Relaxed crystal structures

NaSbP2Se6 (P21), relaxed in r2SCAN:
{"group": "P2_1", "cell": {"a": 6.893, "b": 7.898, "c": 9.877, "beta": 92.29}, "sites": [["Na", "2a", 0.1907, 0, 0.0027], ["Sb", "2a", 0.3207, 0.7098, 0.4799], ["P", "2a", 0.1924, 0.292, 0.3117], ["P", "2a", 0.3095, 0.4999, 0.1806], ["Se", "2a", 0.0699, 0.6923, 0.7832], ["Se", "2a", 0.0937, 0.6996, 0.1965], ["Se", "2a", 0.1474, 0.4117, 0.515], ["Se", "2a", 0.3737, 0.3913, -0.0092], ["Se", "2a", 0.4209, 0.0942, 0.3217], ["Se", "2a", 0.4315, 0.0822, 0.693]]}

AgSbP2S6 (P21), relaxed in r2SCAN:
{"group": "P2_1", "cell": {"a": 6.447, "b": 7.562, "c": 9.544, "beta": 93.49}, "sites": [["Ag", "2a", 0.1871, 0, -0.0364], ["Sb", "2a", 0.3187, 0.78, 0.5038], ["P", "2a", 0.1856, 0.3656, 0.3115], ["P", "2a", 0.3059, 0.5808, 0.1704], ["S", "2a", 0.0815, 0.7585, 0.7638], ["S", "2a", 0.0609, 0.7465, 0.1486], ["S", "2a", 0.1519, 0.4776, 0.5079], ["S", "2a", 0.4154, 0.4726, 0.002], ["S", "2a", 0.4063, 0.1662, 0.3202], ["S", "2a", 0.456, 0.1725, 0.6942]]}

As2P2S (Cmcm), relaxed in r2SCAN:
{"group": "Cmcm", "cell": {"a": 3.484, "b": 13.95, "c": 10.868}, "sites": [["As", "8f", 0, 0.0858, -0.0304], ["P", "8f", 0, 0.641, 0.0984], ["S", "4c", 0, 0.545, 0.25]]}

NaBiP2Se6 (P21), relaxed in r2SCAN:
{"group": "P2_1", "cell": {"a": 6.966, "b": 7.564, "c": 9.971, "beta": 92.29}, "sites": [["Na", "2a", 0.2093, 0, -0.0013], ["Bi", "2a", 0.2844, 0.7648, 0.4576], ["P", "2a", 0.1857, 0.2743, 0.3108], ["P", "2a", 0.3147, 0.4892, 0.1855], ["Se", "2a", 0.0679, 0.674, 0.7932], ["Se", "2a", 0.0988, 0.7034, 0.1967], ["Se", "2a", 0.1374, 0.3988, 0.5099], ["Se", "2a", 0.3709, 0.3843, -0.0069], ["Se", "2a", 0.4302, 0.0855, 0.3218], ["Se", "2a", 0.4333, 0.0879, 0.6929]]}

CaSnP2Se6 (P21), relaxed in r2SCAN:
{"group": "P2_1", "cell": {"a": 6.97, "b": 7.692, "c": 9.669, "beta": 91.76}, "sites": [["Ca", "2a", 0.2192, 0, -0.0009], ["Sn", "2a", 0.2669, 0.7721, 0.4685], ["P", "2a", 0.1834, 0.2729, 0.3093], ["P", "2a", 0.3182, 0.4848, 0.1847], ["Se", "2a", 0.0706, 0.6844, 0.8088], ["Se", "2a", 0.0945, 0.6894, 0.1874], ["Se", "2a", 0.1342, 0.3902, 0.5129], ["Se", "2a", 0.3705, 0.3708, -0.0174], ["Se", "2a", 0.4062, 0.0733, 0.307], ["Se", "2a", 0.4245, 0.08, 0.7068]]}

CdSnP2Se6 (P21), relaxed in r2SCAN:
{"group": "P2_1", "cell": {"a": 6.573, "b": 7.662, "c": 10.847, "beta": 95.85}, "sites": [["Cd", "2a", 0.1483, 0, -0.0182], ["Sn", "2a", 0.3262, 0.7688, 0.4658], ["P", "2a", 0.2424, 0.3165, 0.2823], ["P", "2a", 0.3636, 0.5503, 0.1841], ["Se", "2a", 0.0191, 0.7089, 0.838], ["Se", "2a", 0.0971, 0.7293, 0.1753], ["Se", "2a", 0.1493, 0.4201, 0.4568], ["Se", "2a", 0.4419, 0.4729, 0.0023], ["Se", "2a", 0.4843, 0.1228, 0.3095], ["Se", "2a", 0.3862, 0.1411, 0.6841]]}

YInP2Se6 (P21), relaxed in r2SCAN:
{"group": "P2_1", "cell": {"a": 6.809, "b": 7.609, "c": 10.224, "beta": 90.67}, "sites": [["Y", "2a", 0.215, 0, 0.0025], ["In", "2a", 0.3111, 0.7751, 0.5101], ["P", "2a", 0.1856, 0.2714, 0.2971], ["P", "2a", 0.3142, 0.4883, 0.176], ["Se", "2a", 0.0716, 0.6921, 0.8273], ["Se", "2a", 0.0775, 0.6877, 0.1697], ["Se", "2a", 0.1411, 0.3704, 0.4901], ["Se", "2a", 0.3741, 0.363, -0.016], ["Se", "2a", 0.3944, 0.0585, 0.2734], ["Se", "2a", 0.4106, 0.0819, 0.7407]]}

CaSnP2Se6 (P-1), relaxed in r2SCAN:
{"group": "P-1", "cell": {"a": 6.919, "b": 7.655, "c": 9.696, "alpha": 90.02, "beta": 91.74, "gamma": 89.91}, "sites": [["Sn", "2i", 0.0292, 0.3743, 0.255], ["Ca", "2i", 0.4579, 0.8847, 0.2485], ["P", "2i", 0.0646, 0.1066, -0.0626], ["P", "2i", 0.4383, 0.6061, 0.5654], ["Se", "2i", -0.159, 0.3079, -0.0654], ["Se", "2i", 0.1255, -0.0092, -0.2639], ["Se", "2i", 0.3243, 0.1957, 0.0511], ["Se", "2i", 0.6597, 0.8107, 0.5605], ["Se", "2i", 0.3858, 0.4889, 0.7662], ["Se", "2i", 0.1772, 0.7014, 0.4556]]}

CaSnP2Se6 (P1), relaxed in r2SCAN:
{"group": "P1", "cell": {"a": 6.931, "b": 7.692, "c": 9.707, "alpha": 89.96, "beta": 91.75, "gamma": 89.92}, "sites": [["Sn", "1a", 0.0408, 0.3758, 0.2805], ["Sn", "1a", 0.9967, 0.6182, 0.7742], ["Ca", "1a", 0.4719, 0.8802, 0.2459], ["Ca", "1a", 0.5464, 0.1082, 0.7499], ["P", "1a", 0.0757, 0.1057, 0.9321], ["P", "1a", 0.9438, 0.8957, 0.0585], ["P", "1a", 0.4493, 0.6067, 0.559], ["P", "1a", 0.5718, 0.3942, 0.4291], ["Se", "1a", 0.8471, 0.3016, 0.9271], ["Se", "1a", 0.1621, 0.6887, 0.0579], ["Se", "1a", 0.1321, 0.9861, 0.7318], ["Se", "1a", 0.8866, 0.0046, 0.2608], ["Se", "1a", 0.3371, 0.1915, 0.0425], ["Se", "1a", 0.6844, 0.8041, 0.9461], ["Se", "1a", 0.6673, 0.8097, 0.5558], ["Se", "1a", 0.3521, 0.1878, 0.4373], ["Se", "1a", 0.4, 0.486, 0.7604], ["Se", "1a", 0.6249, 0.5082, 0.2286], ["Se", "1a", 0.1892, 0.6974, 0.4454], ["Se", "1a", 0.8339, 0.2962, 0.5363]]}

AgSbP2Se6 (P21), relaxed in r2SCAN:
{"group": "P2_1", "cell": {"a": 6.755, "b": 7.668, "c": 10.043, "beta": 93.21}, "sites": [["Ag", "2a", 0.1959, 0, -0.0333], ["Sb", "2a", 0.3233, 0.7839, 0.5236], ["P", "2a", 0.1767, 0.3656, 0.3094], ["P", "2a", 0.2943, 0.5786, 0.1739], ["Se", "2a", 0.0991, 0.7493, 0.7713], ["Se", "2a", 0.0412, 0.7546, 0.1448], ["Se", "2a", 0.1334, 0.4788, 0.5122], ["Se", "2a", 0.409, 0.4602, 0.0009], ["Se", "2a", 0.3969, 0.1489, 0.3125], ["Se", "2a", 0.4592, 0.1746, 0.6898]]}

CaSnP2Se6 (Pc), relaxed in r2SCAN:
{"group": "Pn", "cell": {"a": 6.891, "b": 7.684, "c": 9.8, "beta": 91.76}, "sites": [["Sn", "2a", 0.033, 0.1391, 0.265], ["Ca", "2a", 0.9628, 0.3679, 0.7229], ["P", "2a", 0.0624, 0.8559, 0.9088], ["P", "2a", 0.9404, 0.6451, 0.0395], ["Se", "2a", 0.8442, 0.0634, 0.9116], ["Se", "2a", 0.1631, 0.4455, 0.04], ["Se", "2a", 0.116, 0.7391, 0.7103], ["Se", "2a", 0.8764, 0.7595, 0.2371], ["Se", "2a", 0.3343, 0.9424, 0.0139], ["Se", "2a", 0.68, 0.5473, 0.928]]}

AgBiP2S6 (P21), relaxed in r2SCAN:
{"group": "P2_1", "cell": {"a": 6.461, "b": 7.111, "c": 9.833, "beta": 94.66}, "sites": [["Ag", "2a", 0.2028, 0, -0.0199], ["Bi", "2a", 0.3076, 0.8178, 0.5435], ["P", "2a", 0.1628, 0.325, 0.3111], ["P", "2a", 0.2974, 0.5443, 0.1759], ["S", "2a", 0.1135, 0.7263, 0.7725], ["S", "2a", 0.0648, 0.7322, 0.1443], ["S", "2a", 0.1278, 0.4376, 0.4992], ["S", "2a", 0.4033, 0.4156, 0.0171], ["S", "2a", 0.3809, 0.1143, 0.316], ["S", "2a", 0.4662, 0.1425, 0.6865]]}

MgSnP2Se6 (P-1), relaxed in r2SCAN:
{"group": "P-1", "cell": {"a": 6.728, "b": 7.324, "c": 10.042, "alpha": 89.18, "beta": 92.24, "gamma": 91.1}, "sites": [["Sn", "2i", 0.0438, 0.3731, 0.2619], ["Mg", "2i", 0.4227, 0.8912, 0.2543], ["P", "2i", 0.0734, 0.1122, -0.0578], ["P", "2i", 0.4387, 0.6061, 0.5656], ["Se", "2i", -0.1722, 0.3044, -0.082], ["Se", "2i", 0.1726, -0.0004, -0.2453], ["Se", "2i", 0.3202, 0.2092, 0.0722], ["Se", "2i", 0.6666, 0.8286, 0.5667], ["Se", "2i", 0.3908, 0.4686, 0.7553], ["Se", "2i", 0.1766, 0.7098, 0.4529]]}

CaSnP2Se6 (R3), relaxed in r2SCAN:
{"group": "R3", "cell": {"a": 6.88, "c": 20.864}, "sites": [["Ca", "3a", 0, 0, 0.1667], ["Sn", "3a", 0, 0, 0.8022], ["P", "3a", 0, 0, 0.4304], ["P", "3a", 0, 0, 0.5379], ["Se", "9b", 0.2754, 0.9391, 0.0665], ["Se", "9b", 0.3754, 0.3845, 0.236]]}

CaSnP2Se6 (Pc), relaxed in r2SCAN:
{"group": "Pn", "cell": {"a": 6.916, "b": 15.453, "c": 9.76, "beta": 91.83}, "sites": [["Sn", "2a", 0.033, 0.0707, 0.263], ["Sn", "2a", 0.9893, 0.1897, 0.744], ["Ca", "2a", 0.0394, 0.5681, 0.2114], ["Ca", "2a", 0.9648, 0.683, 0.7119], ["P", "2a", 0.0606, 0.4322, 0.898], ["P", "2a", 0.0609, 0.9241, 0.8978], ["P", "2a", 0.9277, 0.3288, 0.0249], ["P", "2a", 0.9414, 0.8171, 0.0271], ["Se", "2a", 0.839, 0.0252, 0.9073], ["Se", "2a", 0.8356, 0.5315, 0.8927], ["Se", "2a", 0.1455, 0.2258, 0.0249], ["Se", "2a", 0.1597, 0.716, 0.0217], ["Se", "2a", 0.1205, 0.3714, 0.7001], ["Se", "2a", 0.1098, 0.8674, 0.6972], ["Se", "2a", 0.8754, 0.3853, 0.2251], ["Se", "2a", 0.8872, 0.874, 0.2283], ["Se", "2a", 0.3187, 0.4766, 0.0121], ["Se", "2a", 0.329, 0.9717, -0.0007], ["Se", "2a", 0.6665, 0.2831, 0.9147], ["Se", "2a", 0.6793, 0.772, 0.9131]]}

PbCdP2Se6 (P-1), relaxed in r2SCAN:
{"group": "P-1", "cell": {"a": 6.737, "b": 7.813, "c": 10.575, "alpha": 93.28, "beta": 91.44, "gamma": 94.72}, "sites": [["Pb", "2i", 0.0303, 0.4084, 0.2847], ["Cd", "2i", 0.4332, 1.0444, 0.1957], ["P", "2i", 0.0577, 0.1021, -0.0655], ["P", "2i", 0.4487, 0.5997, 0.5708], ["Se", "2i", -0.203, 0.238, -0.113], ["Se", "2i", 0.175, -0.0284, -0.2366], ["Se", "2i", 0.2853, 0.2736, 0.0411], ["Se", "2i", 0.6894, 0.812, 0.5795], ["Se", "2i", 0.4001, 0.4763, 0.7463], ["Se", "2i", 0.1851, 0.6997, 0.4847]]}

PbHgP2Se6 (P-1), relaxed in r2SCAN:
{"group": "P-1", "cell": {"a": 6.74, "b": 7.829, "c": 10.547, "alpha": 93.27, "beta": 91.76, "gamma": 94.48}, "sites": [["Pb", "2i", 0.0292, 0.4086, 0.2855], ["Hg", "2i", 0.4384, 0.0307, 0.1968], ["P", "2i", 0.0589, 0.1036, -0.0642], ["P", "2i", 0.4492, 0.5994, 0.5712], ["Se", "2i", -0.2019, 0.2421, -0.1107], ["Se", "2i", 0.1717, -0.026, -0.2381], ["Se", "2i", 0.2857, 0.2725, 0.0432], ["Se", "2i", 0.6888, 0.8109, 0.5791], ["Se", "2i", 0.4013, 0.475, 0.7464], ["Se", "2i", 0.1845, 0.6998, 0.4845]]}

HgSnP2Se6 (P-1), relaxed in r2SCANh:
{"group": "P-1", "cell": {"a": 6.692, "b": 7.886, "c": 10.557, "alpha": 93.88, "beta": 91.79, "gamma": 94.56}, "sites": [["Sn", "2i", 0.021, 0.3966, 0.2956], ["Hg", "2i", 0.44, 0.0405, 0.1868], ["P", "2i", 0.0565, 0.101, -0.0649], ["P", "2i", 0.4521, 0.5965, 0.5733], ["Se", "2i", -0.2027, 0.2356, -0.116], ["Se", "2i", 0.1724, -0.0335, -0.2372], ["Se", "2i", 0.2825, 0.2733, 0.0401], ["Se", "2i", 0.6921, 0.8064, 0.5819], ["Se", "2i", 0.3992, 0.4728, 0.7449], ["Se", "2i", 0.1841, 0.6955, 0.4868]]}

PbHgP2Se6 (P21), relaxed in r2SCANh:
{"group": "P2_1", "cell": {"a": 6.833, "b": 7.69, "c": 10.501, "beta": 94.37}, "sites": [["Hg", "2a", 0.2295, 0, -0.0936], ["Pb", "2a", 0.3014, 0.8097, 0.5282], ["P", "2a", 0.1807, 0.3144, 0.3111], ["P", "2a", 0.2937, 0.5345, 0.1891], ["Se", "2a", 0.0967, 0.7081, 0.7747], ["Se", "2a", 0.0497, 0.7193, 0.1512], ["Se", "2a", 0.1479, 0.4286, 0.4989], ["Se", "2a", 0.4093, 0.4358, 0.0126], ["Se", "2a", 0.4015, 0.113, 0.3062], ["Se", "2a", 0.4692, 0.1523, 0.6893]]}

HgSnP2Se6 (P21), relaxed in r2SCANh:
{"group": "P2_1", "cell": {"a": 6.854, "b": 7.818, "c": 10.397, "beta": 94.72}, "sites": [["Hg", "2a", 0.2324, 0, -0.1], ["Sn", "2a", 0.3071, 0.7805, 0.5233], ["P", "2a", 0.1886, 0.3311, 0.3131], ["P", "2a", 0.2918, 0.5486, 0.1883], ["Se", "2a", 0.0864, 0.7181, 0.7713], ["Se", "2a", 0.0426, 0.7234, 0.1504], ["Se", "2a", 0.1551, 0.4416, 0.5039], ["Se", "2a", 0.4067, 0.4496, 0.0111], ["Se", "2a", 0.4072, 0.1306, 0.3072], ["Se", "2a", 0.4714, 0.1659, 0.6903]]}

LiSbP2Se6 (Pc), relaxed in r2SCANh:
{"group": "Pc", "cell": {"a": 6.772, "b": 7.439, "c": 12.188, "beta": 124.61}, "sites": [["Li", "2a", 0, 0.1249, 0], ["Sb", "2a", 0.3745, 0.3814, 0.445], ["P", "2a", 0.0588, 0.3348, 0.7], ["P", "2a", 0.3262, 0.117, 0.8194], ["Se", "2a", 0.091, 0.0666, 0.3375], ["Se", "2a", 0.2785, 0.4383, 0.2051], ["Se", "2a", 0.4456, 0.0092, 0.7036], ["Se", "2a", 0.5965, 0.2546, 0.0044], ["Se", "2a", 0.811, 0.231, 0.498], ["Se", "2a", 0.9218, 0.4296, 0.8151]]}

PbCdP2Se6 (P21), relaxed in r2SCANh:
{"group": "P2_1", "cell": {"a": 6.573, "b": 7.591, "c": 10.771, "beta": 94.91}, "sites": [["Cd", "2a", 0.1532, 0, -0.0212], ["Pb", "2a", 0.3216, 0.7938, 0.4736], ["P", "2a", 0.2326, 0.3065, 0.2833], ["P", "2a", 0.3595, 0.5406, 0.1865], ["Se", "2a", 0.0256, 0.7026, 0.839], ["Se", "2a", 0.099, 0.7253, 0.1783], ["Se", "2a", 0.146, 0.4076, 0.461], ["Se", "2a", 0.4395, 0.4609, 0.0036], ["Se", "2a", 0.4755, 0.1123, 0.3046], ["Se", "2a", 0.3884, 0.1285, 0.6849]]}

PbHgP2Se6 (Pc), relaxed in r2SCAN:
{"group": "Pc", "cell": {"a": 6.71, "b": 7.732, "c": 12.185, "beta": 123.04}, "sites": [["Hg", "2a", 0, 0.1342, 0], ["Pb", "2a", 0.3902, 0.3797, 0.4874], ["P", "2a", 0.0703, 0.3387, 0.7083], ["P", "2a", 0.3116, 0.1086, 0.8158], ["Se", "2a", 0.077, 0.0718, 0.3333], ["Se", "2a", 0.2973, 0.4495, 0.2218], ["Se", "2a", 0.4286, 0.0003, 0.694], ["Se", "2a", 0.6097, 0.2135, 0.0043], ["Se", "2a", 0.8274, 0.2536, 0.5075], ["Se", "2a", 0.9095, 0.412, 0.8185]]}
